Relaxed structures from a DFT study of an NbOI2-type monolayer of NbOBr2; at +2% biaxial strain

They can include metastable forms, forms that only their symmetry keeps from distorting, and reference structures, such as a clean host or a free molecule. Many lattices were held, and may come from another functional.

A free-standing sheet (4 Br, 2 Nb and 2 O atoms), relaxed in r2SCAN+rVV10:
8
Lattice="3.9465 0 0 0 7.1388 0 0 0 19" pbc="T T F"
Br 0.05 0 7.412
Br 0.05 3.569 7.753
Nb 0.05 1.524 9.5
O 2.023 1.551 9.5
Nb 0.05 5.615 9.5
O 2.023 5.588 9.5
Br 0.05 3.569 11.247
Br 0.05 0 11.588

A free-standing sheet (4 Br, 2 Nb and 2 O atoms), relaxed in r2SCAN+rVV10:
8
Lattice="3.9465 0 0 0 7.1388 0 0 0 19" pbc="T T F"
Br 0.007 0 7.449
Br 3.923 3.569 7.793
Nb 0.197 1.524 9.533
O 1.993 1.555 9.533
Nb 0.197 5.615 9.533
O 1.993 5.584 9.533
Br 3.923 3.569 11.273
Br 0.007 0 11.616

A free-standing sheet (4 Br, 2 Nb and 2 O atoms), relaxed in r2SCAN+rVV10:
8
Lattice="3.9465 0 0 0 7.1388 0 0 0 19" pbc="T T F"
Br 0.05 0 7.41
Br 0.05 3.569 7.765
O 2.03 1.53 9.5
Nb 3.83 1.519 9.5
Nb 0.217 5.62 9.5
O 2.017 5.609 9.5
Br 0.05 3.569 11.235
Br 0.05 0 11.59

A free-standing sheet (4 Br, 2 Nb and 2 O atoms), relaxed in r2SCAN+rVV10 while held at one point of the path of reversal:
8
Lattice="3.9465 0 0 0 7.1388 0 0 0 19" pbc="T T F"
Br 0.05 0 7.442
Br 0.05 3.569 7.797
O 2.03 1.53 9.533
Nb 3.83 1.519 9.533
Nb 0.217 5.62 9.533
O 2.017 5.609 9.533
Br 0.05 3.569 11.269
Br 0.05 0 11.623

A free-standing sheet (4 Br, 2 Nb and 2 O atoms), relaxed in r2SCAN:
8
Lattice="3.963 0 0 0 7.1736 0 0 0 19" pbc="T T F"
Br 0.05 0 7.415
Br 0.05 3.587 7.757
Nb 0.05 1.53 9.5
O 2.032 1.556 9.5
Nb 0.05 5.643 9.5
O 2.032 5.617 9.5
Br 0.05 3.587 11.243
Br 0.05 0 11.585

A free-standing sheet (4 Br, 2 Nb and 2 O atoms), relaxed in r2SCAN:
8
Lattice="3.963 0 0 0 7.1736 0 0 0 19" pbc="T T F"
Br 0.006 0 7.452
Br 3.939 3.587 7.797
Nb 0.206 1.53 9.533
O 1.995 1.561 9.533
Nb 0.206 5.643 9.533
O 1.995 5.612 9.533
Br 3.939 3.587 11.269
Br 0.006 0 11.614

A free-standing sheet (4 Br, 2 Nb and 2 O atoms), relaxed in r2SCAN:
8
Lattice="3.963 0 0 0 7.1736 0 0 0 19" pbc="T T F"
Br 0.05 0 7.412
Br 0.05 3.587 7.769
O 2.045 1.534 9.5
Nb 3.839 1.525 9.5
Nb 0.225 5.649 9.5
O 2.019 5.64 9.5
Br 0.05 3.587 11.231
Br 0.05 0 11.588

A free-standing sheet (4 Br, 2 Nb and 2 O atoms), relaxed in r2SCAN while held at one point of the path of reversal:
8
Lattice="3.963 0 0 0 7.1736 0 0 0 19" pbc="T T F"
Br 0.051 0 7.444
Br 0.05 3.587 7.802
O 2.045 1.534 9.532
Nb 3.839 1.525 9.533
Nb 0.225 5.649 9.533
O 2.019 5.64 9.534
Br 0.051 3.586 11.264
Br 0.05 0 11.621

A free-standing sheet (4 Br, 2 Nb and 2 O atoms), relaxed in PBEsol:
8
Lattice="3.9409 0 0 0 7.1049 0 0 0 19" pbc="T T F"
Br 0.05 0 7.431
Br 0.05 3.552 7.769
Nb 0.05 1.522 9.5
O 2.021 1.55 9.5
Nb 0.05 5.582 9.5
O 2.021 5.555 9.5
Br 0.05 3.552 11.231
Br 0.05 0 11.569

A free-standing sheet (4 Br, 2 Nb and 2 O atoms), relaxed in PBEsol:
8
Lattice="3.9409 0 0 0 7.1049 0 0 0 19" pbc="T T F"
Br 0.008 0 7.469
Br 3.916 3.552 7.81
Nb 0.193 1.523 9.533
O 1.995 1.555 9.533
Nb 0.193 5.582 9.533
O 1.995 5.55 9.533
Br 3.916 3.553 11.256
Br 0.008 0 11.596

A free-standing sheet (4 Br, 2 Nb and 2 O atoms), relaxed in PBEsol:
8
Lattice="3.9409 0 0 0 7.1049 0 0 0 19" pbc="T T F"
Br 0.05 0 7.43
Br 0.05 3.552 7.782
O 2.019 1.528 9.5
Nb 3.826 1.517 9.5
Nb 0.216 5.588 9.5
O 2.022 5.576 9.5
Br 0.05 3.552 11.218
Br 0.05 0 11.57

A free-standing sheet (4 Br, 2 Nb and 2 O atoms), relaxed in PBEsol while held at one point of the path of reversal:
8
Lattice="3.9409 0 0 0 7.1049 0 0 0 19" pbc="T T F"
Br 0.05 0 7.463
Br 0.05 3.553 7.815
O 2.019 1.529 9.532
Nb 3.826 1.517 9.533
Nb 0.215 5.588 9.533
O 2.022 5.576 9.533
Br 0.05 3.552 11.251
Br 0.05 0 11.603

A free-standing sheet (4 Br, 2 Nb and 2 O atoms), relaxed in LDA:
8
Lattice="3.8902 0 0 0 7.0409 0 0 0 19" pbc="T T F"
Br 0.049 0 7.441
Br 0.049 3.52 7.776
Nb 0.049 1.511 9.5
O 1.995 1.541 9.5
Nb 0.049 5.53 9.5
O 1.995 5.5 9.5
Br 0.049 3.52 11.224
Br 0.049 0 11.559

A free-standing sheet (4 Br, 2 Nb and 2 O atoms), relaxed in LDA:
8
Lattice="3.8902 0 0 0 7.0409 0 0 0 19" pbc="T T F"
Br 0.013 0 7.478
Br 3.876 3.52 7.815
Nb 0.161 1.511 9.533
O 1.983 1.544 9.533
Nb 0.161 5.529 9.533
O 1.983 5.498 9.532
Br 3.876 3.521 11.251
Br 0.013 0 11.588

A free-standing sheet (4 Br, 2 Nb and 2 O atoms), relaxed in LDA:
8
Lattice="3.8902 0 0 0 7.0409 0 0 0 19" pbc="T T F"
Br 0.049 0 7.44
Br 0.049 3.52 7.786
O 1.98 1.524 9.5
Nb 3.808 1.507 9.5
Nb 0.181 5.534 9.5
O 2.009 5.517 9.5
Br 0.049 3.52 11.214
Br 0.049 0 11.56

A free-standing sheet (4 Br, 2 Nb and 2 O atoms), relaxed in LDA while held at one point of the path of reversal:
8
Lattice="3.8902 0 0 0 7.0409 0 0 0 19" pbc="T T F"
Br 0.05 0 7.473
Br 0.05 3.521 7.819
O 1.98 1.524 9.532
Nb 3.808 1.507 9.533
Nb 0.181 5.534 9.533
O 2.009 5.517 9.534
Br 0.049 3.52 11.247
Br 0.05 0.001 11.593
